Relaxed structures from a DFT study of the reaction H2(g) + F* → H* + HF(g) (exchange with a surface group; the two bonds swap partners) at a surface Ge atom on F-covered Ge(111)

They can include metastable forms and reference structures, such as a clean host or a free molecule. Learned potentials proposed many of the starting structures, and made any amorphous part.

A slab (F9Ge72H9), relaxed in r2SCAN+rVV10 with the first 27 atoms held:
90
Lattice="12.0007 0 0 -6.0004 10.3929 0 0 0 32.5" pbc="T T F"
H 0 0 6
H 4 0 6
H 8.001 0 6
H -2 3.464 6
H 2 3.464 6
H 6 3.464 6
H -4 6.929 6
H 0 6.929 6
H 4 6.929 6
Ge 0 0 7.54
Ge 4 0 7.54
Ge 8.001 0 7.54
Ge -2 3.464 7.54
Ge 2 3.464 7.54
Ge 6 3.464 7.54
Ge -4 6.929 7.54
Ge 0 6.929 7.54
Ge 4 6.929 7.54
Ge 0 2.309 8.357
Ge 4 2.309 8.357
Ge 8.001 2.309 8.357
Ge -2 5.774 8.357
Ge 2 5.774 8.357
Ge 6 5.774 8.357
Ge -4 9.238 8.357
Ge 0 9.238 8.357
Ge 4 9.238 8.357
Ge 0.003 2.308 10.794
Ge 4.003 2.308 10.794
Ge 8.003 2.308 10.794
Ge -1.997 5.772 10.794
Ge 2.003 5.772 10.794
Ge 6.003 5.772 10.794
Ge -3.998 9.236 10.794
Ge 0.003 9.236 10.794
Ge 4.003 9.236 10.794
Ge 2.004 1.152 11.611
Ge 6.005 1.152 11.611
Ge 10.005 1.152 11.611
Ge 0.004 4.616 11.611
Ge 4.005 4.617 11.611
Ge 8.005 4.616 11.611
Ge -1.996 8.081 11.611
Ge 2.004 8.081 11.611
Ge 6.005 8.081 11.611
Ge 2.007 1.151 14.056
Ge 6.007 1.151 14.056
Ge 10.007 1.151 14.056
Ge 0.007 4.615 14.056
Ge 4.007 4.615 14.056
Ge 8.007 4.615 14.056
Ge -1.994 8.079 14.056
Ge 2.007 8.079 14.057
Ge 6.007 8.08 14.056
Ge -1.992 3.459 14.878
Ge 2.008 3.46 14.879
Ge 6.009 3.459 14.878
Ge -3.992 6.924 14.878
Ge 0.008 6.924 14.878
Ge 4.009 6.924 14.878
Ge -5.992 10.388 14.878
Ge -1.992 10.388 14.878
Ge 2.009 10.388 14.879
Ge -1.99 3.458 17.328
Ge 2.01 3.458 17.329
Ge 6.011 3.458 17.327
Ge -3.991 6.923 17.328
Ge 0.01 6.922 17.328
Ge 4.01 6.922 17.328
Ge -5.99 10.387 17.328
Ge -1.99 10.387 17.328
Ge 2.01 10.387 17.329
Ge 0.011 2.302 18.073
Ge 4.012 2.302 18.072
Ge 8.012 2.303 18.073
Ge -1.989 5.767 18.072
Ge 2.011 5.767 18.073
Ge 6.012 5.766 18.073
Ge -3.989 9.232 18.073
Ge 0.011 9.231 18.073
Ge 4.012 9.231 18.072
F 0.014 2.301 19.807
F 4.015 2.301 19.807
F 8.014 2.305 19.807
F -1.986 5.764 19.806
F 2.015 5.768 19.807
F 6.015 5.764 19.807
F -3.985 9.231 19.807
F 0.013 9.23 19.808
F 4.017 9.229 19.807

A slab (F9Ge72H11), relaxed in r2SCAN+rVV10 with the first 27 atoms held:
92
Lattice="12.0007 0 0 -6.0004 10.3929 0 0 0 32.5" pbc="T T F"
H 0 0 6
H 4 0 6
H 8.001 0 6
H -2 3.464 6
H 2 3.464 6
H 6 3.464 6
H -4 6.929 6
H 0 6.929 6
H 4 6.929 6
Ge 0 0 7.54
Ge 4 0 7.54
Ge 8.001 0 7.54
Ge -2 3.464 7.54
Ge 2 3.464 7.54
Ge 6 3.464 7.54
Ge -4 6.929 7.54
Ge 0 6.929 7.54
Ge 4 6.929 7.54
Ge 0 2.309 8.357
Ge 4 2.309 8.357
Ge 8.001 2.309 8.357
Ge -2 5.774 8.357
Ge 2 5.774 8.357
Ge 6 5.774 8.357
Ge -4 9.238 8.357
Ge 0 9.238 8.357
Ge 4 9.238 8.357
Ge 0.002 2.308 10.794
Ge 4.003 2.308 10.794
Ge 8.003 2.308 10.794
Ge -1.998 5.772 10.794
Ge 2.002 5.772 10.794
Ge 6.003 5.772 10.794
Ge -3.998 9.237 10.794
Ge 0.002 9.236 10.794
Ge 4.002 9.237 10.794
Ge 2.004 1.152 11.611
Ge 6.004 1.152 11.611
Ge 10.005 1.152 11.611
Ge 0.004 4.617 11.611
Ge 4.004 4.617 11.611
Ge 8.004 4.616 11.611
Ge -1.996 8.081 11.611
Ge 2.004 8.081 11.611
Ge 6.004 8.081 11.611
Ge 2.007 1.151 14.057
Ge 6.007 1.151 14.057
Ge 10.007 1.151 14.057
Ge 0.007 4.615 14.057
Ge 4.007 4.615 14.057
Ge 8.007 4.615 14.057
Ge -1.994 8.079 14.057
Ge 2.006 8.079 14.057
Ge 6.007 8.079 14.057
Ge -1.992 3.46 14.879
Ge 2.008 3.46 14.879
Ge 6.008 3.46 14.878
Ge -3.993 6.924 14.879
Ge 0.008 6.924 14.879
Ge 4.008 6.924 14.879
Ge -5.992 10.388 14.879
Ge -1.992 10.388 14.879
Ge 2.008 10.388 14.879
Ge -1.991 3.458 17.329
Ge 2.009 3.459 17.33
Ge 6.01 3.459 17.329
Ge -3.991 6.923 17.33
Ge 0.009 6.923 17.33
Ge 4.01 6.923 17.33
Ge -5.991 10.387 17.33
Ge -1.991 10.387 17.329
Ge 2.009 10.388 17.33
Ge 0.011 2.303 18.074
Ge 4.011 2.303 18.074
Ge 8.011 2.304 18.074
Ge -1.989 5.767 18.073
Ge 2.011 5.768 18.074
Ge 6.011 5.767 18.074
Ge -3.989 9.232 18.074
Ge 0.011 9.232 18.074
Ge 4.011 9.232 18.074
F 0.013 2.301 19.808
F 4.015 2.302 19.808
F 8.014 2.304 19.808
F -1.987 5.765 19.808
F 2.015 5.768 19.809
F 6.014 5.765 19.809
F -3.986 9.231 19.809
F 0.013 9.23 19.809
F 4.015 9.23 19.809
H 4.155 6.581 25.226
H 3.749 7.201 25.195

A slab (F9Ge72H11), relaxed in r2SCAN+rVV10 with the first 27 atoms held:
92
Lattice="12.0007 0 0 -6.0004 10.3929 0 0 0 32.5" pbc="T T F"
H 0 0 6
H 4 0 6
H 8.001 0 6
H -2 3.464 6
H 2 3.464 6
H 6 3.464 6
H -4 6.929 6
H 0 6.929 6
H 4 6.929 6
Ge 0 0 7.54
Ge 4 0 7.54
Ge 8.001 0 7.54
Ge -2 3.464 7.54
Ge 2 3.464 7.54
Ge 6 3.464 7.54
Ge -4 6.929 7.54
Ge 0 6.929 7.54
Ge 4 6.929 7.54
Ge 0 2.309 8.357
Ge 4 2.309 8.357
Ge 8.001 2.309 8.357
Ge -2 5.774 8.357
Ge 2 5.774 8.357
Ge 6 5.774 8.357
Ge -4 9.238 8.357
Ge 0 9.238 8.357
Ge 4 9.238 8.357
Ge 0.003 2.308 10.794
Ge 4.003 2.308 10.794
Ge 8.003 2.308 10.794
Ge -1.997 5.772 10.794
Ge 2.002 5.772 10.794
Ge 6.003 5.772 10.794
Ge -3.998 9.237 10.794
Ge 0.002 9.237 10.794
Ge 4.002 9.237 10.794
Ge 2.004 1.153 11.611
Ge 6.005 1.152 11.611
Ge 10.005 1.153 11.612
Ge 0.004 4.616 11.612
Ge 4.004 4.616 11.611
Ge 8.005 4.616 11.612
Ge -1.996 8.081 11.611
Ge 2.004 8.081 11.611
Ge 6.004 8.081 11.609
Ge 2.007 1.152 14.057
Ge 6.007 1.151 14.056
Ge 10.007 1.152 14.057
Ge 0.006 4.615 14.058
Ge 4.006 4.615 14.057
Ge 8.008 4.614 14.057
Ge -1.993 8.08 14.056
Ge 2.006 8.08 14.057
Ge 6.007 8.079 14.053
Ge -1.991 3.46 14.884
Ge 2.008 3.46 14.882
Ge 6.008 3.459 14.878
Ge -3.993 6.924 14.875
Ge 0.008 6.924 14.879
Ge 4.009 6.924 14.876
Ge -5.992 10.387 14.875
Ge -1.992 10.388 14.878
Ge 2.008 10.388 14.879
Ge -1.99 3.458 17.336
Ge 2.01 3.458 17.333
Ge 6.01 3.458 17.328
Ge -3.993 6.924 17.324
Ge 0.01 6.923 17.33
Ge 4.01 6.922 17.325
Ge -5.991 10.386 17.323
Ge -1.99 10.387 17.328
Ge 2.01 10.387 17.33
Ge 0.012 2.298 18.075
Ge 4.012 2.302 18.074
Ge 8.011 2.303 18.075
Ge -1.992 5.771 18.071
Ge 2.013 5.769 18.074
Ge 6.011 5.767 18.071
Ge -3.99 9.232 18.071
Ge 0.011 9.232 18.074
Ge 4.012 9.231 18.071
F 0.021 2.272 19.809
F 4.016 2.3 19.809
F 8.007 2.302 19.81
F -2.003 5.788 19.806
F 2.028 5.778 19.808
F 6.016 5.766 19.806
F -3.988 9.23 19.806
F 0.011 9.231 19.809
F 4.019 9.229 19.806
H -0.274 4.903 21.771
H 0.096 4.267 21.865

A slab (F8Ge72H10), relaxed in r2SCAN+rVV10 with the first 27 atoms held:
90
Lattice="12.0007 0 0 -6.0004 10.3929 0 0 0 32.5" pbc="T T F"
H 0 0 6
H 4 0 6
H 8.001 0 6
H -2 3.464 6
H 2 3.464 6
H 6 3.464 6
H -4 6.929 6
H 0 6.929 6
H 4 6.929 6
Ge 0 0 7.54
Ge 4 0 7.54
Ge 8.001 0 7.54
Ge -2 3.464 7.54
Ge 2 3.464 7.54
Ge 6 3.464 7.54
Ge -4 6.929 7.54
Ge 0 6.929 7.54
Ge 4 6.929 7.54
Ge 0 2.309 8.357
Ge 4 2.309 8.357
Ge 8.001 2.309 8.357
Ge -2 5.774 8.357
Ge 2 5.774 8.357
Ge 6 5.774 8.357
Ge -4 9.238 8.357
Ge 0 9.238 8.357
Ge 4 9.238 8.357
Ge 0.003 2.308 10.794
Ge 4.002 2.308 10.794
Ge 8.003 2.307 10.794
Ge -1.997 5.773 10.794
Ge 2.003 5.772 10.793
Ge 6.003 5.773 10.794
Ge -3.998 9.237 10.797
Ge 0.002 9.236 10.794
Ge 4.003 9.237 10.794
Ge 2.004 1.153 11.615
Ge 6.004 1.152 11.61
Ge 10.006 1.152 11.611
Ge 0.004 4.616 11.608
Ge 4.005 4.617 11.608
Ge 8.005 4.617 11.609
Ge -1.996 8.081 11.614
Ge 2.004 8.081 11.608
Ge 6.004 8.081 11.615
Ge 2.007 1.154 14.063
Ge 6.006 1.15 14.055
Ge 10.008 1.151 14.056
Ge 0.008 4.615 14.051
Ge 4.007 4.616 14.051
Ge 8.007 4.616 14.054
Ge -1.99 8.077 14.062
Ge 2.008 8.079 14.051
Ge 6.004 8.077 14.063
Ge -1.991 3.46 14.873
Ge 2.009 3.466 14.879
Ge 6.008 3.46 14.872
Ge -3.992 6.923 14.879
Ge 0.015 6.92 14.876
Ge 4.003 6.92 14.88
Ge -5.992 10.388 14.881
Ge -1.991 10.388 14.88
Ge 2.008 10.387 14.874
Ge -1.99 3.459 17.323
Ge 2.01 3.495 17.325
Ge 6.01 3.459 17.322
Ge -3.99 6.92 17.331
Ge 0.044 6.904 17.321
Ge 3.978 6.903 17.326
Ge -5.991 10.387 17.334
Ge -1.988 10.387 17.331
Ge 2.01 10.387 17.324
Ge 0.021 2.312 18.06
Ge 4.003 2.312 18.06
Ge 8.011 2.304 18.065
Ge -1.974 5.771 18.058
Ge 6 5.771 18.061
Ge -3.987 9.23 18.072
Ge 0.015 9.217 18.059
Ge 4.008 9.219 18.059
Ge 2.011 5.767 18.175
H 2.011 5.766 19.703
F 0.032 2.338 19.799
F 4.001 2.333 19.798
F 8.013 2.303 19.802
F -1.942 5.767 19.797
F 5.982 5.762 19.8
F -3.981 9.226 19.809
F 0.034 9.191 19.798
F 3.992 9.195 19.798
